Relaxed structures: W2Al5

One point defect at a time was put into W2Al5: Al vacancy (site 2 of 2); W vacancy; Al-on-W antisite. The perfect cell has 42 atoms. Its lattice was held, and the atoms relaxed.

A neutral W vacancy in W2Al5 (P4/mbm), 42-atom cell, relaxed in r2SCAN:
{"group": "Amm2", "cell": {"a": 8.165, "b": 12.917, "c": 12.917}, "sites": [["Al", "2b", 0.5, 0, 0.0018], ["Al", "2b", 0.5, 0, 0.498], ["Al", "4c", 0.1662, 0, 0.9965], ["Al", "4c", 0.1704, 0, 0.5036], ["Al", "4e", 0.5, 0.1228, 0.8209], ["Al", "4e", 0.5, 0.123, 0.1806], ["Al", "4e", 0.5, 0.1798, 0.3783], ["Al", "4e", 0.5, 0.1801, 0.6205], ["Al", "8f", 0.1663, 0.1195, 0.1776], ["Al", "8f", 0.1675, 0.1773, 0.3838], ["Al", "8f", 0.1696, 0.176, 0.6189], ["Al", "8f", 0.1699, 0.1172, 0.8198], ["W", "2a", 0, 0, 0.3238], ["W", "4c", 0.3337, 0, 0.3199], ["W", "4c", 0.3369, 0, 0.6784], ["W", "4d", 0, 0.1802, 0.9991], ["W", "8f", 0.3352, 0.1786, 0.0002]]}

A neutral W vacancy in W2Al5 (P4/mbm), 42-atom cell, relaxed in PBEsol:
{"group": "Amm2", "cell": {"a": 8.14, "b": 12.89, "c": 12.89}, "sites": [["Al", "2b", 0.5, 0, 0.0013], ["Al", "2b", 0.5, 0, 0.4981], ["Al", "4c", 0.1662, 0, 0.9972], ["Al", "4c", 0.1695, 0, 0.5038], ["Al", "4e", 0.5, 0.122, 0.8212], ["Al", "4e", 0.5, 0.1221, 0.1801], ["Al", "4e", 0.5, 0.1794, 0.379], ["Al", "4e", 0.5, 0.1797, 0.6198], ["Al", "8f", 0.1663, 0.1195, 0.1778], ["Al", "8f", 0.1675, 0.1776, 0.3833], ["Al", "8f", 0.1692, 0.1761, 0.619], ["Al", "8f", 0.1692, 0.1168, 0.8198], ["W", "2a", 0, 0, 0.3239], ["W", "4c", 0.3336, 0, 0.3198], ["W", "4c", 0.3364, 0, 0.6787], ["W", "4d", 0, 0.1803, 0.9991], ["W", "8f", 0.335, 0.1788, 0.0002]]}

A neutral Al-on-W antisite in W2Al5 (P4/mbm), 42-atom cell, relaxed in r2SCAN:
{"group": "Amm2", "cell": {"a": 8.165, "b": 12.917, "c": 12.917}, "sites": [["Al", "2a", 0, 0, 0.6865], ["Al", "2b", 0.5, 0, 0.0023], ["Al", "2b", 0.5, 0, 0.5008], ["Al", "4c", 0.1671, 0, 0.9951], ["Al", "4c", 0.1742, 0, 0.4993], ["Al", "4e", 0.5, 0.1187, 0.8211], ["Al", "4e", 0.5, 0.1231, 0.18], ["Al", "4e", 0.5, 0.1789, 0.6227], ["Al", "4e", 0.5, 0.1805, 0.3783], ["Al", "8f", 0.167, 0.1196, 0.1785], ["Al", "8f", 0.1676, 0.1762, 0.3828], ["Al", "8f", 0.172, 0.1814, 0.6179], ["Al", "8f", 0.1732, 0.1277, 0.8205], ["W", "2a", 0, 0, 0.3236], ["W", "4c", 0.3209, 0, 0.6793], ["W", "4c", 0.3348, 0, 0.3199], ["W", "4d", 0, 0.18, 0.9984], ["W", "8f", 0.3346, 0.1788, 0]]}

A neutral Al-on-W antisite in W2Al5 (P4/mbm), 42-atom cell, relaxed in PBEsol:
{"group": "Amm2", "cell": {"a": 8.14, "b": 12.89, "c": 12.89}, "sites": [["Al", "2a", 0, 0, 0.6867], ["Al", "2b", 0.5, 0, 0.0025], ["Al", "2b", 0.5, 0, 0.501], ["Al", "4c", 0.167, 0, 0.9953], ["Al", "4c", 0.1737, 0, 0.4993], ["Al", "4e", 0.5, 0.1179, 0.8213], ["Al", "4e", 0.5, 0.1226, 0.1798], ["Al", "4e", 0.5, 0.1785, 0.6222], ["Al", "4e", 0.5, 0.1802, 0.3789], ["Al", "8f", 0.1669, 0.1191, 0.1783], ["Al", "8f", 0.1675, 0.176, 0.3828], ["Al", "8f", 0.1718, 0.1813, 0.6175], ["Al", "8f", 0.1731, 0.1272, 0.8208], ["W", "2a", 0, 0, 0.3233], ["W", "4c", 0.3205, 0, 0.6795], ["W", "4c", 0.3349, 0, 0.3198], ["W", "4d", 0, 0.1802, 0.9984], ["W", "8f", 0.3347, 0.179, 0]]}
